Monoclinic Ra2Ba3SrSe6 from first principles

Ra2Ba3SrSe6 was built from RaSr2Se3 (P-3m1; itself a constructed crystal) by replacing 75% of the Sr by Ba in an ordered pattern.

The geometry is from HSE06 (540 eV cutoff) under symmetry constraints. Values from r2SCAN and the machine-learned potential PET-MAD-S 1.6 follow a separate relaxation.

Computing times, on virtual CPUs of a shared AMD EPYC server
Method | k-points | One run
HSE06 | 3×3×3 | 4.9 min on 4 CPUs
r2SCAN | 5×5×5 | 4.8 min on 2 CPUs
DD-r2SCANH | 3×3×3 | 2.8 min on 4 CPUs
PET-MAD-S 1.6 | n/a | under 1 s on 1 CPU
One run is the wall time to compute the 12-atom cell from scratch, at fixed geometry with those k-points, plus any analysis of its bands, orbitals and charges, which differs between methods. One run of DD-r2SCANH leaves out the run for its permittivity. Semilocal runs correct the energies, forces and stresses of HSE06 for a coarse k-mesh, and a single run's time leaves them out.

Spin-orbit coupling is left out of the properties listed below, though the crystal holds Ra. The HSE06 k-mesh is coarse, which can put its gap about 0.1 eV off.

data_Ra2Ba3SrSe6
_symmetry_space_group_name_H-M 'Cm'
_symmetry_Int_Tables_number 8
_cell_length_a 24.415
_cell_length_b 4.693
_cell_length_c 8.132
_cell_angle_alpha 90
_cell_angle_beta 109.45
_cell_angle_gamma 90
loop_
_atom_site_label
_atom_site_fract_x
_atom_site_fract_y
_atom_site_fract_z
Se1 0.2462 0 0.2393
Se2 0.7483 0 0.7555
Se3 0.4124 0 0.7428
Se4 0.9145 0 0.2508
Se5 0.5881 0 0.2476
Se6 0.0904 0 0.7641
Ba1 0.1682 0 0.5016
Sr1 0.6682 0 0.0015
Ba2 0.8297 0 0.4946
Ba3 0.3311 0 0.9994
Ra1 0.0005 0 0.999
Ra2 0.5022 0 0.5039

Property | HSE06 | r2SCAN | PET-MAD-S 1.6
Band gap (eV) | 2.91 | 2.47 | n/a
Formation energy (eV/atom) | −2.223 | −2.328 | −2.336
Volume per atom (Å³) | 36.61 | 36.81 | 36.65
Bulk modulus (GPa) | n/a | n/a | 37
Harmonic-mean hole mass (m_e) | n/a | 0.52 | n/a
Shear modulus (GPa) | n/a | n/a | 23

In HSE06 the gap is indirect.

At 0 K, HSE06 finds no imaginary vibration at the zone centre. Its HSE06 energy of mixing from RaSr2Se3 and RaBa2Se3 in the P-3m1 structure is +5 meV/atom.